Relaxed structures from a DFT study of O on Se's site next to a vacancy of Se in WSe2 (P63/mmc); 2H polytype, at the measured lattice

They can include metastable forms, forms that only their symmetry keeps from distorting, and reference structures, such as a clean host or a free molecule. Many lattices were held, and may come from another functional. Learned potentials proposed many of the starting structures, and made any amorphous part.

A supercell with the defect (1 O, 78 Se and 40 W atoms), relaxed in r2SCAN:
119
Lattice="6.564 -11.3692 0 3.282 0 12.96 -11.487 -8.5269 0" pbc="T T T"
Se -3.282 -18.949 1.569
Se -4.923 -16.104 1.571
Se -1.644 -16.106 1.568
Se -6.558 -13.26 1.575
Se -3.292 -13.261 1.569
Se -0.001 -13.263 1.563
Se 3.281 -13.263 1.568
Se -8.203 -10.424 1.572
Se -4.924 -10.43 1.574
Se -1.645 -10.422 1.565
Se 1.641 -10.422 1.567
Se 4.924 -10.422 1.569
Se -6.565 -7.582 1.57
Se -3.282 -7.582 1.57
Se 0 -7.579 1.569
Se 3.283 -7.578 1.57
Se -4.923 -4.739 1.568
Se -1.641 -4.739 1.569
Se 1.644 -4.737 1.571
Se 0 -1.897 1.57
W -4.922 -17.999 3.239
W -1.639 -18.001 3.238
W -6.563 -15.157 3.24
W -3.283 -15.155 3.239
W -0.001 -15.157 3.235
W -8.202 -12.317 3.243
W -4.919 -12.317 3.25
W -1.643 -12.317 3.23
W 1.638 -12.317 3.236
W 4.923 -12.316 3.239
W -9.846 -9.475 3.238
W -6.564 -9.475 3.241
W -3.282 -9.477 3.24
W -0.003 -9.477 3.236
W 3.283 -9.475 3.237
W -4.923 -6.632 3.239
W -1.641 -6.633 3.238
W 1.642 -6.632 3.24
W -3.284 -3.79 3.237
W 0.001 -3.791 3.239
Se -3.281 -18.948 4.908
Se -4.922 -16.105 4.909
Se -1.64 -16.104 4.906
Se -6.562 -13.265 4.915
Se -3.272 -13.261 4.911
Se -0.006 -13.26 4.904
Se 3.279 -13.264 4.906
Se -8.207 -10.421 4.91
Se -4.922 -10.418 4.913
Se -1.641 -10.429 4.906
Se 1.639 -10.423 4.905
Se 4.924 -10.421 4.908
Se -6.563 -7.578 4.908
Se -3.281 -7.58 4.907
Se -0.001 -7.583 4.907
Se 3.282 -7.579 4.908
Se -4.925 -4.736 4.907
Se -1.642 -4.738 4.907
Se 1.641 -4.738 4.91
Se -0.001 -1.894 4.908
Se -1.627 -17.981 8.055
Se 3.278 -15.154 8.058
Se -3.24 -15.06 8.055
Se -0.021 -15.067 8.057
Se -4.816 -12.333 8.055
Se 1.545 -12.334 8.055
Se 4.901 -12.314 8.061
Se -0.063 -9.553 8.055
Se -6.54 -9.478 8.056
Se -3.212 -9.544 8.056
Se 3.27 -9.483 8.056
Se 6.576 -9.447 8.06
Se 1.629 -6.654 8.061
Se -4.905 -6.625 8.061
Se -1.639 -6.645 8.058
Se 4.937 -6.628 8.059
Se 0.008 -3.794 8.061
Se 3.313 -3.8 8.061
Se 1.646 -0.943 8.061
O -1.633 -12.315 8.535
W -1.632 -16.063 9.713
W 1.633 -16.078 9.723
W 3.243 -13.264 9.722
W -3.084 -13.153 9.722
W -0.183 -13.156 9.723
W -1.638 -10.639 9.721
W -4.879 -10.44 9.713
W 1.606 -10.443 9.716
W 4.922 -10.413 9.723
W 8.217 -10.405 9.722
W -6.549 -7.573 9.721
W -3.261 -7.607 9.723
W -0.022 -7.619 9.724
W 3.282 -7.586 9.723
W 6.592 -7.539 9.721
W -1.641 -4.741 9.726
W 1.655 -4.748 9.724
W 4.975 -4.739 9.723
W -0.007 -1.891 9.723
W 3.3 -1.897 9.721
Se -1.628 -17.972 11.382
Se 3.276 -15.152 11.391
Se -3.224 -15.057 11.378
Se -0.035 -15.064 11.377
Se -4.804 -12.323 11.378
Se 1.535 -12.326 11.378
Se 4.9 -12.313 11.386
Se -3.217 -9.557 11.377
Se -0.061 -9.567 11.379
Se -6.532 -9.481 11.38
Se 3.263 -9.486 11.385
Se 6.577 -9.446 11.383
Se 1.632 -6.656 11.387
Se -4.911 -6.628 11.384
Se -1.64 -6.646 11.393
Se 4.937 -6.629 11.389
Se 0.01 -3.791 11.388
Se 3.317 -3.797 11.385
Se 1.649 -0.941 11.383
